Relaxed structures: I41/amd Zr9S2(001) on I4/mmm Ca2ZnN2(001)

1 cell of Zr9S2(001) on 8 of Ca2ZnN2(001), with [010] along [1-10]; the film is strained by +3.0% and +3.0% in the plane and −2.2% along its normal. The learned potential PET-MAD placed the film on the substrate, for up to three pairs of terminations. DFT then relaxed up to 6 Å on each side of the interface, with the rest of the substrate held and the rest of the film rigid, and the same atoms of each slab alone.

The interface (64 Ca, 64 N, 12 S, 32 Zn and 54 Zr atoms), relaxed in r2SCAN+rVV10:
226
Lattice="7.1265 7.1265 0 -7.1265 7.1265 0 0 0 50.4" pbc="T T F"
Ca 0.001 0.001 6.63
Ca -3.562 3.565 6.63
Ca 0.001 3.565 6.63
Ca 3.565 3.565 6.63
Ca -3.562 7.128 6.63
Ca 0.001 7.128 6.63
Ca 3.565 7.128 6.63
Ca 0.001 10.691 6.63
N -1.784 1.784 6.872
N 1.78 1.784 6.872
N -5.347 5.347 6.872
N -1.784 5.347 6.872
N 1.78 5.347 6.872
N 5.343 5.347 6.872
N -1.784 8.911 6.872
N 1.78 8.911 6.872
Zn -1.78 1.784 8.699
Zn 1.783 1.784 8.699
Zn -5.344 5.347 8.699
Zn -1.78 5.347 8.699
Zn 1.783 5.347 8.699
Zn 5.346 5.347 8.699
Zn -1.78 8.91 8.699
Zn 1.783 8.91 8.699
N -1.779 1.78 10.518
N -5.343 5.343 10.518
N -1.779 5.343 10.518
N 1.784 5.343 10.518
N -5.343 8.906 10.518
N -1.779 8.906 10.518
N 1.784 8.906 10.518
N -1.779 12.469 10.518
Ca 0 -0.001 10.721
Ca -3.563 3.562 10.721
Ca 0 3.562 10.721
Ca 3.564 3.562 10.721
Ca -3.563 7.126 10.721
Ca 0 7.126 10.721
Ca 3.564 7.126 10.721
Ca 0 10.689 10.721
Ca -1.782 1.782 12.888
Ca 1.782 1.782 12.888
Ca -5.345 5.345 12.888
Ca -1.782 5.345 12.888
Ca 1.782 5.345 12.888
Ca 5.345 5.345 12.888
Ca -1.782 8.908 12.888
Ca 1.782 8.908 12.888
N 0 0 13.1
N -3.563 3.563 13.1
N 0 3.563 13.1
N 3.563 3.563 13.1
N -3.563 7.127 13.1
N 0 7.127 13.1
N 3.563 7.127 13.1
N 0 10.69 13.1
Zn 0 0 14.927
Zn -3.563 3.563 14.927
Zn 0 3.563 14.927
Zn 3.563 3.563 14.927
Zn -3.563 7.127 14.927
Zn 0 7.127 14.927
Zn 3.563 7.127 14.927
Zn 0 10.69 14.927
N 0 0 16.753
N -3.563 3.563 16.753
N 0 3.563 16.753
N 3.563 3.563 16.753
N -3.563 7.127 16.753
N 0 7.127 16.753
N 3.563 7.127 16.753
N 0 10.69 16.753
Ca -1.782 1.782 16.966
Ca 1.782 1.782 16.966
Ca -5.345 5.345 16.966
Ca -1.782 5.345 16.966
Ca 1.782 5.345 16.966
Ca 5.345 5.345 16.966
Ca -1.782 8.908 16.966
Ca 1.782 8.908 16.966
Ca 0 0 19.153
Ca -3.563 3.563 19.153
Ca 0 3.563 19.153
Ca 3.563 3.563 19.153
Ca -3.563 7.127 19.153
Ca 0 7.127 19.153
Ca 3.563 7.127 19.153
Ca 0 10.69 19.153
N -1.782 1.782 19.365
N 1.782 1.782 19.365
N -5.345 5.345 19.365
N -1.782 5.345 19.365
N 1.782 5.345 19.365
N 5.345 5.345 19.365
N -1.782 8.908 19.365
N 1.782 8.908 19.365
Zn -1.782 1.782 21.192
Zn 1.782 1.782 21.192
Zn -5.345 5.345 21.192
Zn -1.782 5.345 21.192
Zn 1.782 5.345 21.192
Zn 5.345 5.345 21.192
Zn -1.782 8.908 21.192
Zn 1.782 8.908 21.192
N -1.782 1.782 23.018
N 1.782 1.782 23.018
N -5.345 5.345 23.018
N -1.782 5.345 23.018
N 1.782 5.345 23.018
N 5.345 5.345 23.018
N -1.782 8.908 23.018
N 1.782 8.908 23.018
Ca 0 0 23.231
Ca -3.563 3.563 23.231
Ca 0 3.563 23.231
Ca 3.563 3.563 23.231
Ca -3.563 7.127 23.231
Ca 0 7.127 23.231
Ca 3.563 7.127 23.231
Ca 0 10.69 23.231
Ca 1.777 1.787 25.388
Ca -1.776 5.341 25.388
Ca 1.789 5.353 25.425
Ca -1.77 8.921 25.415
Ca 1.781 8.911 25.421
Ca 5.339 8.902 25.425
Ca -1.779 12.471 25.421
Ca 1.771 12.461 25.415
N -3.562 7.128 25.532
N 3.564 7.128 25.503
N 0.001 10.691 25.628
N -0.014 0.023 25.654
N -3.54 3.551 25.656
N 0.001 3.565 25.695
N 3.542 3.578 25.656
N 0.015 7.106 25.655
Zn -3.562 7.129 27.328
Zn 3.565 7.129 27.307
Zn 0.001 3.565 27.518
Zn 3.608 3.634 27.479
Zn 7.061 7.087 27.478
Zn 0.071 7.172 27.478
Zn 3.523 10.625 27.479
Zn 0.003 10.693 27.476
Ca -1.886 5.458 28.897
Ca -5.234 8.803 28.898
N 3.567 7.131 29.11
Ca -1.749 8.942 29.125
Ca 1.755 12.446 29.126
N -3.56 7.13 29.212
N -3.557 3.601 29.398
N 0.004 3.568 29.428
Ca 5.266 5.431 29.393
N -7.09 7.132 29.395
N -0.03 7.129 29.396
Ca 1.867 8.831 29.393
N -3.563 10.661 29.398
N 0.003 10.694 29.436
Ca 1.944 5.508 29.728
Ca 5.19 8.755 29.728
Zr 0.958 2.619 31.213
Zr -0.949 4.52 31.214
Zr -3.559 7.131 31.344
Zr -3.854 3.91 31.478
Zr -6.783 6.841 31.476
Zr -0.335 7.423 31.476
Zr -3.263 10.353 31.478
Zr 0.004 10.695 31.47
Zr 4.574 6.124 32.803
Zr 2.565 8.138 32.803
Zr -1.226 2.339 33.22
Zr 1.237 4.798 33.219
Zr -2.021 5.593 33.752
Zr -5.095 8.67 33.753
S 3.646 3.878 34.019
S 6.814 7.056 34.015
S 0.324 7.208 34.015
S 3.492 10.385 34.02
Zr -5.163 5.535 34.29
Zr -1.952 8.729 34.289
Zr 1.224 9.476 35.077
Zr -1.214 11.912 35.077
Zr 2.564 6.112 35.472
Zr 4.573 8.149 35.473
Zr 0.006 3.568 36.252
Zr 0.499 0.531 36.373
Zr -3.065 4.095 36.385
Zr -0.484 6.603 36.374
Zr -4.046 10.167 36.386
Zr -3.56 7.136 36.503
Zr -1.013 9.66 37.318
Zr 1.019 11.732 37.321
Zr 4.777 5.928 37.746
Zr 2.354 8.33 37.747
Zr -1.581 2.018 38.386
Zr 1.591 5.115 38.392
S 0.004 7.476 38.72
S -3.219 10.69 38.731
S 3.224 10.695 38.728
S 0.002 13.915 38.718
Zr 1.553 1.976 39.063
Zr -1.548 5.157 39.059
Zr -4.779 5.91 39.78
Zr -2.338 8.356 39.78
Zr 1.016 9.69 40.202
Zr -1.003 11.703 40.195
Zr -0.415 0.466 41.123
Zr -3.095 3.163 41.131
Zr 0.004 3.57 41.137
Zr 3.104 3.978 41.13
Zr 0.43 6.67 41.12
Zr 3.568 7.128 41.133
Zr -2.51 6.099 41.951
Zr -4.606 8.169 41.957
Zr -1.359 9.334 42.442
Zr 1.371 12.059 42.446
Zr 5.319 5.378 43.007
Zr 1.812 8.883 43.005
Zr 2.129 5.698 43.569
Zr 5.004 8.568 43.566
S -3.575 3.707 43.68
S -6.979 7.119 43.668
S -0.147 7.142 43.663
S -3.548 10.555 43.678
Zr 0.976 2.595 43.814
Zr -0.975 4.545 43.811

The strained slab of I41/amd Zr9S2(001) alone (12 S and 54 Zr atoms), relaxed in r2SCAN+rVV10:
66
Lattice="7.1265 7.1265 0 -7.1265 7.1265 0 0 0 25.92" pbc="T T F"
Zr 1.302 2.273 6.5
Zr -1.289 4.861 6.501
Zr -3.557 7.134 7.176
Zr -4.021 4.087 7.269
Zr -6.6 6.67 7.264
Zr -0.497 7.573 7.261
Zr -3.11 10.193 7.265
Zr 0.009 10.693 8.072
Zr 4.566 6.137 8.343
Zr 2.579 8.129 8.341
Zr -1.131 2.428 8.508
Zr 1.148 4.71 8.503
Zr -1.994 5.573 9.333
Zr -5.113 8.694 9.334
S 3.572 3.877 9.62
S 0.327 7.133 9.613
S 6.82 7.13 9.611
S 3.57 10.391 9.618
Zr -5.183 5.513 9.926
Zr -1.925 8.752 9.919
Zr 1.279 9.427 10.623
Zr -1.261 11.964 10.623
Zr 2.545 6.093 10.986
Zr 4.599 8.17 10.985
Zr 0.009 3.569 11.853
Zr 0.502 0.532 11.975
Zr -3.062 4.096 11.986
Zr -0.481 6.604 11.975
Zr -4.043 10.168 11.987
Zr -3.557 7.137 12.104
Zr -1.01 9.661 12.919
Zr 1.022 11.733 12.922
Zr 4.78 5.929 13.348
Zr 2.357 8.331 13.349
Zr -1.578 2.019 13.988
Zr 1.594 5.116 13.994
S 0.007 7.477 14.322
S -3.216 10.691 14.332
S 3.227 10.696 14.329
S 0.005 13.916 14.32
Zr 1.556 1.977 14.665
Zr -1.545 5.158 14.66
Zr -4.776 5.911 15.382
Zr -2.335 8.357 15.382
Zr 1.018 9.691 15.803
Zr -1 11.704 15.796
Zr -0.412 0.467 16.725
Zr -3.092 3.163 16.732
Zr 0.007 3.571 16.739
Zr 3.107 3.979 16.732
Zr 0.433 6.671 16.721
Zr 3.571 7.128 16.735
Zr -2.507 6.1 17.552
Zr -4.603 8.17 17.559
Zr -1.356 9.335 18.043
Zr 1.374 12.06 18.047
Zr 5.322 5.379 18.608
Zr 1.815 8.883 18.607
Zr 2.132 5.699 19.17
Zr 5.007 8.569 19.168
S -3.572 3.708 19.281
S -6.976 7.12 19.269
S -0.144 7.143 19.265
S -3.545 10.556 19.279
Zr 0.979 2.596 19.416
Zr -0.972 4.546 19.413

The interface (64 Ca, 64 N, 12 S, 32 Zn and 54 Zr atoms), relaxed in r2SCAN+rVV10:
226
Lattice="7.1265 7.1265 0 -7.1265 7.1265 0 0 0 51.2" pbc="T T F"
Ca 0.001 0.001 6.722
Ca -3.562 3.565 6.722
Ca 0.001 3.565 6.722
Ca 3.565 3.565 6.722
Ca -3.562 7.128 6.722
Ca 0.001 7.128 6.722
Ca 3.565 7.128 6.722
Ca 0.001 10.691 6.722
N -1.784 1.784 6.964
N 1.78 1.784 6.964
N -5.347 5.347 6.964
N -1.784 5.347 6.964
N 1.78 5.347 6.964
N 5.343 5.347 6.964
N -1.784 8.911 6.964
N 1.78 8.911 6.964
Zn -1.78 1.784 8.791
Zn 1.783 1.784 8.791
Zn -5.344 5.347 8.791
Zn -1.78 5.347 8.791
Zn 1.783 5.347 8.791
Zn 5.346 5.347 8.791
Zn -1.78 8.91 8.791
Zn 1.783 8.91 8.791
N -1.779 1.78 10.61
N -5.343 5.343 10.61
N -1.779 5.343 10.61
N 1.784 5.343 10.61
N -5.343 8.906 10.61
N -1.779 8.906 10.61
N 1.784 8.906 10.61
N -1.779 12.469 10.61
Ca 0 -0.001 10.813
Ca -3.563 3.562 10.813
Ca 0 3.562 10.813
Ca 3.564 3.562 10.813
Ca -3.563 7.126 10.813
Ca 0 7.126 10.813
Ca 3.564 7.126 10.813
Ca 0 10.689 10.813
Ca -1.782 1.782 12.98
Ca 1.782 1.782 12.98
Ca -5.345 5.345 12.98
Ca -1.782 5.345 12.98
Ca 1.782 5.345 12.98
Ca 5.345 5.345 12.98
Ca -1.782 8.908 12.98
Ca 1.782 8.908 12.98
N 0 0 13.192
N -3.563 3.563 13.192
N 0 3.563 13.192
N 3.563 3.563 13.192
N -3.563 7.127 13.192
N 0 7.127 13.192
N 3.563 7.127 13.192
N 0 10.69 13.192
Zn 0 0 15.019
Zn -3.563 3.563 15.019
Zn 0 3.563 15.019
Zn 3.563 3.563 15.019
Zn -3.563 7.127 15.019
Zn 0 7.127 15.019
Zn 3.563 7.127 15.019
Zn 0 10.69 15.019
N 0 0 16.845
N -3.563 3.563 16.845
N 0 3.563 16.845
N 3.563 3.563 16.845
N -3.563 7.127 16.845
N 0 7.127 16.845
N 3.563 7.127 16.845
N 0 10.69 16.845
Ca -1.782 1.782 17.058
Ca 1.782 1.782 17.058
Ca -5.345 5.345 17.058
Ca -1.782 5.345 17.058
Ca 1.782 5.345 17.058
Ca 5.345 5.345 17.058
Ca -1.782 8.908 17.058
Ca 1.782 8.908 17.058
Ca 0 0 19.245
Ca -3.563 3.563 19.245
Ca 0 3.563 19.245
Ca 3.563 3.563 19.245
Ca -3.563 7.127 19.245
Ca 0 7.127 19.245
Ca 3.563 7.127 19.245
Ca 0 10.69 19.245
N -1.782 1.782 19.457
N 1.782 1.782 19.457
N -5.345 5.345 19.457
N -1.782 5.345 19.457
N 1.782 5.345 19.457
N 5.345 5.345 19.457
N -1.782 8.908 19.457
N 1.782 8.908 19.457
Zn -1.782 1.782 21.284
Zn 1.782 1.782 21.284
Zn -5.345 5.345 21.284
Zn -1.782 5.345 21.284
Zn 1.782 5.345 21.284
Zn 5.345 5.345 21.284
Zn -1.782 8.908 21.284
Zn 1.782 8.908 21.284
N -1.782 1.782 23.11
N 1.782 1.782 23.11
N -5.345 5.345 23.11
N -1.782 5.345 23.11
N 1.782 5.345 23.11
N 5.345 5.345 23.11
N -1.782 8.908 23.11
N 1.782 8.908 23.11
Ca 0 0 23.322
Ca -3.563 3.563 23.322
Ca 0 3.563 23.322
Ca 3.563 3.563 23.322
Ca -3.563 7.127 23.322
Ca 0 7.127 23.322
Ca 3.563 7.127 23.322
Ca 0 10.69 23.322
Ca -1.785 1.792 25.515
Ca 1.782 1.782 25.473
Ca -5.335 5.342 25.515
Ca -1.781 5.345 25.53
Ca 1.772 5.349 25.515
Ca 5.346 5.346 25.468
Ca -1.778 8.899 25.515
Ca 1.782 8.909 25.518
N 3.567 7.124 25.597
N -0.002 10.693 25.597
N 0.01 3.555 25.716
N -3.572 7.136 25.716
N 3.571 3.571 25.751
N 0.021 7.148 25.823
N 7.12 7.12 25.751
N 3.543 10.67 25.823
Zn 3.603 7.091 27.396
Zn -0.037 10.729 27.396
Zn -0.106 3.67 27.548
Zn -3.456 7.022 27.548
Zn 7.069 7.071 27.56
Zn -3.502 10.748 27.559
Zn -3.487 3.639 27.664
Zn -0.072 7.056 27.664
Ca 1.784 1.784 28.94
N 3.611 7.084 29.196
N -0.043 10.738 29.196
N 0.071 0.072 29.43
N 3.497 3.497 29.43
N -0.028 3.597 29.44
Ca 1.887 5.473 29.374
N -3.53 7.098 29.44
Ca 5.221 8.808 29.377
Ca -1.653 9.013 29.377
Ca 1.681 12.348 29.374
Ca -1.779 5.348 29.462
N 0.026 7.152 29.623
Ca 1.784 8.911 29.629
N 3.542 10.669 29.624
Ca 5.347 5.348 29.916
Zr 0.6 0.601 31.411
Zr 2.969 2.968 31.41
Zr -0.072 3.642 31.533
Zr -3.486 7.054 31.533
Zr -3.432 3.696 31.787
Zr -0.126 6.999 31.788
S 2.045 5.352 32.014
S 5.345 8.655 32.019
S -1.776 9.167 32.019
S 1.524 12.47 32.014
Zr 3.064 7.633 32.913
Zr 0.504 10.189 32.913
Zr 6.335 6.34 33.522
Zr -2.767 11.481 33.523
Zr -1.778 5.348 34.194
Zr 1.785 1.786 34.27
Zr -1.289 2.351 34.332
Zr 1.232 4.856 34.327
Zr -4.787 5.841 34.326
Zr -2.268 8.344 34.334
Zr 0.78 7.907 35.225
Zr 2.79 9.917 35.225
Zr 4.071 6.624 35.654
Zr -0.503 11.197 35.654
Zr 0.2 0.236 36.327
Zr -3.755 10.459 36.334
S 1.785 5.694 36.662
S -1.438 8.907 36.672
S 5.005 8.913 36.669
S 1.783 12.132 36.659
Zr 0.232 3.374 37
Zr -3.793 7.32 37.005
Zr -2.982 4.136 37.647
Zr -0.574 6.563 37.644
Zr 2.822 7.9 38.074
Zr 0.751 9.926 38.074
Zr 5.347 5.348 38.885
Zr -1.251 1.299 39.015
Zr 2.315 4.859 39.003
Zr -2.303 9.403 39.017
Zr 1.256 12.963 39.003
Zr 1.786 1.785 39.138
Zr -0.726 4.31 40.013
Zr -2.83 6.384 40.016
Zr 0.544 7.671 40.396
Zr 3.027 10.156 40.395
Zr 3.727 6.976 41.106
Zr -0.162 10.842 41.102
S -1.751 2.14 41.38
S 1.437 5.325 41.374
S -5 5.372 41.377
S -1.805 8.551 41.384
Zr 7 7 41.623
Zr -3.431 10.82 41.623
Zr 0.618 2.954 42.548
Zr -4.18 7.746 42.55
Zr -2.749 4.372 42.659
Zr -0.807 6.311 42.664
Zr 1.801 8.91 43.02
Zr -1.777 12.473 43.578
Zr 2.313 5.853 43.695
Zr 4.847 8.39 43.7
Zr -1.256 9.435 43.695
Zr 1.258 11.947 43.693
Zr 0.484 0.491 44.488
Zr 3.08 3.079 44.486

The strained slab of I41/amd Zr9S2(001) alone (12 S and 54 Zr atoms), relaxed in r2SCAN+rVV10:
66
Lattice="7.1265 7.1265 0 -7.1265 7.1265 0 0 0 25.92" pbc="T T F"
Zr 0.781 0.782 6.422
Zr 2.796 2.798 6.423
S 1.957 5.37 6.69
S 5.336 8.746 6.695
S -1.76 9.087 6.697
S 1.62 12.463 6.689
Zr -0.303 3.881 6.798
Zr -3.246 6.825 6.798
Zr -3.523 3.605 7.316
Zr -0.027 7.101 7.317
Zr 3.161 7.543 7.906
Zr 0.416 10.289 7.906
Zr 6.393 6.4 8.331
Zr -2.816 11.43 8.332
Zr 1.789 1.79 9.115
Zr -1.329 2.235 9.216
Zr 1.354 4.906 9.211
Zr -1.774 5.353 9.2
Zr -4.902 5.8 9.21
Zr -2.22 8.47 9.219
Zr 0.778 7.906 10.146
Zr 2.8 9.928 10.146
Zr 4.144 6.56 10.548
Zr -0.568 11.272 10.548
Zr 0.203 0.241 11.252
Zr -3.752 10.463 11.258
S 1.788 5.699 11.586
S -1.435 8.912 11.597
S 5.008 8.918 11.593
S 1.786 12.137 11.584
Zr 0.236 3.379 11.925
Zr -3.789 7.325 11.929
Zr -2.979 4.141 12.571
Zr -0.57 6.568 12.569
Zr 2.826 7.905 12.998
Zr 0.754 9.931 12.998
Zr 5.351 5.353 13.809
Zr -1.247 1.304 13.939
Zr 2.318 4.864 13.928
Zr -2.3 9.408 13.941
Zr 1.26 12.968 13.928
Zr 1.789 1.79 14.062
Zr -0.722 4.315 14.938
Zr -2.827 6.389 14.94
Zr 0.548 7.676 15.321
Zr 3.031 10.161 15.319
Zr 3.731 6.981 16.03
Zr -0.159 10.847 16.027
S -1.748 2.145 16.305
S 1.441 5.33 16.299
S -4.996 5.377 16.302
S -1.802 8.556 16.309
Zr 3.699 3.698 16.547
Zr 7.004 7.005 16.547
Zr 0.621 2.959 17.473
Zr -4.177 7.751 17.475
Zr -2.746 4.377 17.583
Zr -0.804 6.316 17.588
Zr 1.804 8.915 17.945
Zr 5.353 5.351 18.502
Zr 2.317 5.858 18.619
Zr 4.85 8.395 18.624
Zr -1.252 9.44 18.619
Zr 1.261 11.952 18.617
Zr 0.488 0.496 19.413
Zr 3.084 3.084 19.411
